Relaxed structures from a DFT study of C on Si's site at the extrinsic stacking fault on (111) in Si (Fd-3m)

They can include metastable forms and reference structures, such as a clean host or a free molecule. Learned potentials proposed many of the starting structures, and made any amorphous part.

A guest at one site (CSi239), relaxed in r2SCAN:
240
Lattice="11.5496 -6.6682 0 0 13.3363 0 0 0 31.4698" pbc="T T T"
Si 5.775 -3.325 -0.001
Si 9.634 -3.338 -0.001
Si 9.617 3.33 -0.001
Si 0.009 6.663 -0.001
Si 7.692 6.663 -0.001
Si 1.926 10.011 -0.001
Si 3.851 0.065 0.07
Si 1.982 3.301 0.07
Si 5.719 3.301 0.07
Si 5.762 -3.281 2.35
Si 9.678 -3.35 2.35
Si 9.572 3.319 2.35
Si 0.04 6.629 2.35
Si 7.66 6.629 2.35
Si 1.939 10.055 2.35
Si 7.705 -0.003 2.351
Si 3.85 6.673 2.351
Si 11.545 6.665 2.351
Si 3.851 0.319 2.456
Si 2.202 3.174 2.457
Si 5.498 3.173 2.457
Si 7.7 -4.446 3.125
Si 9.638 -1.119 3.127
Si 1.968 -1.024 3.129
Si 5.734 -1.024 3.13
Si 0.098 2.215 3.13
C 3.851 2.222 3.127
Si 7.603 2.214 3.13
Si 1.981 5.476 3.13
Si 5.72 5.476 3.13
Si 9.613 5.55 3.127
Si 0.001 8.89 3.125
Si 3.851 8.904 3.127
Si 3.85 2.222 5.138
Si 7.7 -4.446 5.478
Si 1.92 -1.106 5.476
Si 5.78 -1.106 5.477
Si 9.632 -1.116 5.481
Si 0.003 2.215 5.476
Si 7.698 2.215 5.477
Si 1.933 5.558 5.476
Si 5.768 5.558 5.476
Si 9.618 5.553 5.481
Si 0 8.89 5.478
Si 3.85 8.898 5.481
Si 1.973 1.138 6.175
Si 5.728 1.138 6.175
Si 3.85 4.39 6.175
Si 3.85 -2.214 6.259
Si 7.703 -2.223 6.26
Si 9.626 1.109 6.26
Si 0.009 4.44 6.26
Si 7.692 4.441 6.259
Si 11.548 4.445 6.26
Si 1.926 7.781 6.26
Si 5.774 7.781 6.26
Si 9.624 7.777 6.26
Si 9.627 -5.555 8.614
Si 3.85 -2.221 8.615
Si 7.698 -2.222 8.614
Si 1.957 1.129 8.558
Si 5.743 1.129 8.558
Si 9.623 1.113 8.614
Si 0.002 4.444 8.615
Si 3.85 4.409 8.558
Si 7.698 4.444 8.615
Si 1.925 7.777 8.614
Si 5.775 7.777 8.614
Si 0.003 11.114 8.614
Si 9.625 -3.332 9.4
Si 0.023 0.013 9.366
Si 3.85 0.006 9.39
Si 7.677 0.013 9.366
Si 11.548 -0.001 9.4
Si 1.93 3.331 9.39
Si 5.77 3.331 9.39
Si 9.625 3.336 9.4
Si 3.85 6.642 9.366
Si 7.702 6.667 9.4
Si 1.927 10.001 9.4
Si 5.773 10.001 9.4
Si 0.012 0.007 11.733
Si 3.85 0.004 11.749
Si 7.687 0.007 11.733
Si 1.928 3.332 11.749
Si 5.771 3.332 11.749
Si 3.85 6.653 11.733
Si 9.624 -3.333 11.755
Si 11.548 0 11.755
Si 9.625 3.335 11.755
Si 7.701 6.668 11.755
Si 1.925 10.001 11.755
Si 5.774 10.001 11.755
Si 7.7 -4.445 12.546
Si 1.927 -1.11 12.542
Si 5.772 -1.11 12.542
Si 9.615 -1.106 12.534
Si 0.003 2.224 12.542
Si 3.85 2.223 12.548
Si 7.697 2.224 12.542
Si 1.925 5.554 12.542
Si 5.775 5.554 12.542
Si 9.634 5.562 12.534
Si 0 8.891 12.546
Si 3.85 8.88 12.534
Si 7.7 -4.445 14.924
Si 1.926 -1.11 14.921
Si 5.774 -1.11 14.921
Si 9.62 -1.108 14.916
Si 0.001 2.223 14.921
Si 3.85 2.223 14.926
Si 7.698 2.223 14.921
Si 1.925 5.556 14.921
Si 5.774 5.556 14.921
Si 9.629 5.56 14.916
Si 0 8.891 14.924
Si 3.85 8.886 14.916
Si 9.625 -3.332 15.711
Si 0.001 0.001 15.714
Si 3.85 0 15.716
Si 7.698 0.001 15.714
Si 11.548 -0.001 15.711
Si 1.925 3.334 15.716
Si 5.774 3.334 15.716
Si 9.624 3.336 15.711
Si 3.849 6.667 15.714
Si 7.701 6.667 15.711
Si 1.926 10.002 15.711
Si 5.773 10.002 15.711
Si 5.774 -3.334 18.068
Si 9.625 -3.333 18.068
Si 0 0.001 18.07
Si 3.85 0.001 18.073
Si 7.699 0.001 18.07
Si 1.925 3.335 18.073
Si 5.775 3.335 18.073
Si 9.624 3.335 18.068
Si -0.001 6.668 18.068
Si 3.85 6.668 18.07
Si 7.7 6.668 18.068
Si 1.926 10.002 18.068
Si 9.625 -5.556 18.861
Si 3.85 -2.223 18.861
Si 7.699 -2.222 18.861
Si 1.924 1.111 18.864
Si 5.775 1.111 18.864
Si 9.624 1.112 18.861
Si -0.001 4.446 18.861
Si 3.85 4.447 18.864
Si 7.7 4.446 18.861
Si 1.924 7.78 18.861
Si 5.775 7.78 18.861
Si 0 11.114 18.861
Si 9.625 -5.556 21.241
Si 3.85 -2.223 21.24
Si 7.7 -2.222 21.241
Si 1.923 1.111 21.244
Si 5.777 1.111 21.244
Si 9.625 1.112 21.241
Si -0.001 4.446 21.24
Si 3.85 4.448 21.244
Si 7.7 4.446 21.24
Si 1.925 7.78 21.241
Si 5.775 7.78 21.241
Si 0 11.114 21.241
Si 5.775 -3.334 22.033
Si 9.625 -3.333 22.033
Si 3.85 0 22.032
Si 7.703 -0.001 22.039
Si 1.924 3.335 22.032
Si 5.776 3.335 22.033
Si 9.625 3.335 22.033
Si 0 6.669 22.033
Si 3.85 6.672 22.039
Si 7.7 6.669 22.033
Si 11.547 6.667 22.039
Si 1.925 10.003 22.033
Si 5.775 -3.333 24.392
Si 9.625 -3.334 24.391
Si 3.85 -0.001 24.39
Si 7.705 -0.003 24.401
Si 1.924 3.335 24.39
Si 5.776 3.335 24.39
Si 9.624 3.334 24.391
Si 0.001 6.668 24.392
Si 3.85 6.674 24.401
Si 7.699 6.668 24.392
Si 11.545 6.666 24.401
Si 1.925 10.003 24.392
Si 7.7 -4.445 25.178
Si 1.925 -1.112 25.181
Si 5.775 -1.112 25.181
Si 9.633 -1.116 25.192
Si 0 2.224 25.181
Si 3.85 2.223 25.173
Si 7.701 2.224 25.181
Si 1.924 5.557 25.181
Si 5.776 5.557 25.181
Si 9.617 5.552 25.192
Si 0 8.891 25.178
Si 3.85 8.9 25.192
Si 7.7 -4.445 27.537
Si 1.924 -1.111 27.541
Si 5.776 -1.111 27.541
Si 0 2.221 27.541
Si 3.85 2.223 27.53
Si 7.7 2.221 27.541
Si 1.927 5.558 27.541
Si 5.774 5.558 27.541
Si 0 8.891 27.537
Si 9.641 -1.121 27.557
Si 9.609 5.547 27.558
Si 3.85 8.91 27.557
Si 7.704 -2.223 28.326
Si 1.927 1.112 28.32
Si 5.774 1.112 28.32
Si 9.628 1.108 28.326
Si 3.85 4.444 28.32
Si 11.546 4.445 28.326
Si 1.927 7.783 28.326
Si 5.774 7.783 28.326
Si 9.623 7.776 28.326
Si 3.85 -2.197 28.36
Si 0.022 4.433 28.36
Si 7.678 4.433 28.36
Si 3.85 -2.18 30.735
Si 7.706 -2.222 30.684
Si 1.931 1.114 30.676
Si 5.77 1.114 30.676
Si 9.627 1.105 30.684
Si 0.038 4.423 30.735
Si 3.85 4.438 30.676
Si 7.663 4.424 30.735
Si 11.544 4.446 30.684
Si 1.929 7.784 30.684
Si 5.771 7.784 30.684
Si 9.623 7.774 30.684
Si 0.005 0.002 31.465
Si 7.696 0.002 31.465
Si 3.85 6.663 31.465

A guest at one site (CSi239), relaxed in r2SCAN:
240
Lattice="11.5496 -6.6682 0 0 13.3363 0 0 0 31.4698" pbc="T T T"
Si 0 0 1.995
Si 5.782 -3.338 2.338
Si 9.632 -3.333 2.334
Si 3.847 -0.007 2.334
Si 7.7 0 2.334
Si 1.918 3.335 2.334
Si 5.768 3.33 2.338
Si 9.62 3.34 2.334
Si 0 6.676 2.338
Si 3.85 6.668 2.334
Si 7.702 6.661 2.334
Si 1.93 10.008 2.334
Si 1.878 -1.084 3.032
Si 0 2.168 3.032
Si 9.672 5.584 3.032
Si 7.708 -4.45 3.117
Si 5.776 -1.113 3.117
Si 9.626 -1.109 3.117
Si 3.842 2.218 3.117
Si 7.698 2.223 3.117
Si 1.924 5.559 3.117
Si 5.774 5.555 3.117
Si 0 8.9 3.117
Si 3.852 8.891 3.117
Si 1.893 -1.093 5.415
Si 0 2.186 5.415
Si 9.657 5.575 5.415
Si 7.702 -4.447 5.473
Si 5.773 -1.11 5.471
Si 9.624 -1.114 5.471
Si 3.848 2.221 5.473
Si 7.702 2.223 5.471
Si 1.925 5.554 5.471
Si 5.777 5.558 5.471
Si 0 8.893 5.473
Si 3.848 8.892 5.471
Si 9.63 -5.56 6.248
Si 3.828 -2.21 6.223
Si 1.92 1.108 6.248
Si 0 4.419 6.223
Si 7.722 4.458 6.223
Si 0 11.119 6.248
Si 7.698 -2.224 6.258
Si 5.775 1.113 6.258
Si 9.627 1.11 6.258
Si 3.852 4.445 6.258
Si 1.924 7.778 6.258
Si 5.775 7.782 6.258
Si 9.628 -5.559 8.609
Si 3.837 -2.216 8.592
Si 7.699 -2.223 8.616
Si 1.922 1.109 8.609
Si 5.775 1.112 8.616
Si 9.625 1.11 8.616
Si 0 4.431 8.592
Si 3.851 4.445 8.616
Si 7.712 4.453 8.592
Si 1.924 7.779 8.616
Si 5.774 7.78 8.616
Si 0 11.117 8.609
Si 5.766 -3.329 9.39
Si 9.625 -3.337 9.397
Si 0 0 9.404
Si 3.848 0.001 9.397
Si 7.7 0 9.403
Si 1.925 3.331 9.397
Si 5.784 3.339 9.39
Si 9.627 3.336 9.397
Si 0 6.657 9.39
Si 3.85 6.668 9.403
Si 7.702 6.669 9.397
Si 1.923 10.004 9.397
Si 5.77 -3.332 11.752
Si 9.625 -3.335 11.757
Si 0 0 11.761
Si 3.849 0 11.757
Si 7.7 0 11.76
Si 1.924 3.333 11.756
Si 5.78 3.337 11.752
Si 9.625 3.335 11.756
Si 0 6.662 11.752
Si 3.85 6.668 11.76
Si 7.701 6.668 11.756
Si 1.924 10.003 11.757
Si 7.697 -4.444 12.545
Si 5.774 -1.111 12.55
Si 9.625 -1.113 12.55
Si 3.853 2.224 12.545
Si 7.701 2.223 12.55
Si 1.925 5.555 12.55
Si 5.776 5.557 12.55
Si 0 8.888 12.545
Si 3.849 8.892 12.55
Si 1.925 -1.111 12.552
Si 0 2.223 12.552
Si 9.625 5.557 12.552
Si 7.699 -4.445 14.927
Si 1.925 -1.111 14.93
Si 5.775 -1.111 14.929
Si 9.625 -1.111 14.929
Si 0 2.223 14.93
Si 3.851 2.223 14.927
Si 7.7 2.223 14.929
Si 1.925 5.557 14.929
Si 5.775 5.557 14.929
Si 9.625 5.557 14.93
Si 0 8.89 14.927
Si 3.85 8.891 14.929
Si 5.774 -3.334 15.72
Si 9.624 -3.334 15.721
Si 0 0 15.721
Si 3.85 0 15.721
Si 7.7 0 15.72
Si 1.925 3.334 15.721
Si 5.775 3.334 15.72
Si 9.625 3.334 15.721
Si 0 6.668 15.72
Si 3.85 6.668 15.72
Si 7.699 6.668 15.721
Si 1.925 10.002 15.721
Si 5.775 -3.334 18.077
Si 9.625 -3.333 18.078
Si 0 0 18.077
Si 3.851 -0.001 18.078
Si 7.7 0 18.077
Si 1.925 3.335 18.078
Si 5.775 3.334 18.077
Si 9.624 3.334 18.078
Si 0 6.669 18.077
Si 3.85 6.668 18.077
Si 7.699 6.668 18.078
Si 1.926 10.003 18.078
Si 9.624 -5.556 18.867
Si 3.852 -2.224 18.874
Si 7.699 -2.223 18.869
Si 1.926 1.112 18.867
Si 5.775 1.112 18.869
Si 9.625 1.111 18.869
Si 0 4.448 18.874
Si 3.85 4.445 18.869
Si 7.698 4.445 18.874
Si 1.925 7.779 18.869
Si 5.775 7.78 18.869
Si 0 11.113 18.867
Si 9.624 -5.556 21.246
Si 7.701 -2.223 21.248
Si 1.926 1.112 21.246
Si 5.774 1.111 21.248
Si 9.625 1.112 21.248
Si 3.85 4.445 21.248
Si 1.925 7.78 21.248
Si 5.776 7.779 21.248
Si 0 11.113 21.246
Si 3.855 -2.225 21.257
Si 7.695 4.443 21.257
Si 0 4.451 21.257
Si 9.625 -3.334 22.041
Si 0.001 0 22.033
Si 3.851 0.001 22.041
Si 7.7 0 22.038
Si 1.926 3.334 22.04
Si 9.626 3.334 22.041
Si 3.85 6.668 22.038
Si 7.7 6.669 22.04
Si 1.925 10.002 22.041
Si 5.783 -3.338 22.051
Si 5.767 3.33 22.051
Si 0.001 6.678 22.051
Si 5.791 -3.343 24.415
Si 9.626 -3.333 24.399
Si 0 0 24.388
Si 3.85 -0.001 24.399
Si 7.7 0 24.395
Si 1.924 3.335 24.399
Si 5.759 3.325 24.415
Si 9.624 3.335 24.399
Si 0 6.687 24.415
Si 3.85 6.668 24.395
Si 7.7 6.667 24.399
Si 1.926 10.003 24.399
Si 7.722 -4.458 25.217
Si 1.924 -1.11 25.177
Si 5.778 -1.114 25.183
Si 9.627 -1.107 25.183
Si 0 2.221 25.177
Si 3.829 2.21 25.217
Si 7.696 2.222 25.183
Si 1.924 5.561 25.183
Si 5.773 5.554 25.183
Si 9.626 5.558 25.177
Si 0 8.916 25.217
Si 3.854 8.891 25.183
Si 1.919 -1.108 27.534
Si 5.777 -1.117 27.541
Si 9.629 -1.107 27.541
Si 0 2.216 27.534
Si 7.694 2.224 27.541
Si 1.921 5.561 27.541
Si 5.773 5.551 27.541
Si 9.631 5.56 27.534
Si 3.856 8.892 27.541
Si 7.737 -4.467 27.592
Si 3.813 2.201 27.592
Si 0 8.934 27.592
Si 3.846 -2.22 28.322
Si 7.708 -2.228 28.326
Si 5.767 1.107 28.326
Si 9.626 1.121 28.326
Si 0 4.441 28.322
Si 3.842 4.44 28.326
Si 7.704 4.448 28.322
Si 1.925 7.789 28.326
Si 5.784 7.776 28.326
Si 9.682 -5.589 28.397
Si 1.869 1.079 28.397
Si 0 11.179 28.397
Si 7.74 -2.261 30.677
Si 3.855 -2.226 30.678
Si 5.722 1.096 30.676
Si 9.639 1.165 30.677
Si 3.81 4.407 30.676
Si 7.695 4.442 30.678
Si 0 4.451 30.678
Si 1.912 7.833 30.676
Si 5.828 7.764 30.677
Si 9.901 -5.716 30.783
Si 1.648 0.952 30.784
Si 0 11.433 30.783
Si 9.68 -3.414 31.457
Si 5.787 -3.341 31.454
C 0 0 31.453
Si 3.753 -0.008 31.457
Si 7.7 0 31.452
Si 1.87 3.254 31.457
Si 5.763 3.327 31.454
Si 9.667 3.422 31.456
Si 0.001 6.682 31.454
Si 3.85 6.668 31.452
Si 7.797 6.66 31.457
Si 1.884 10.09 31.457
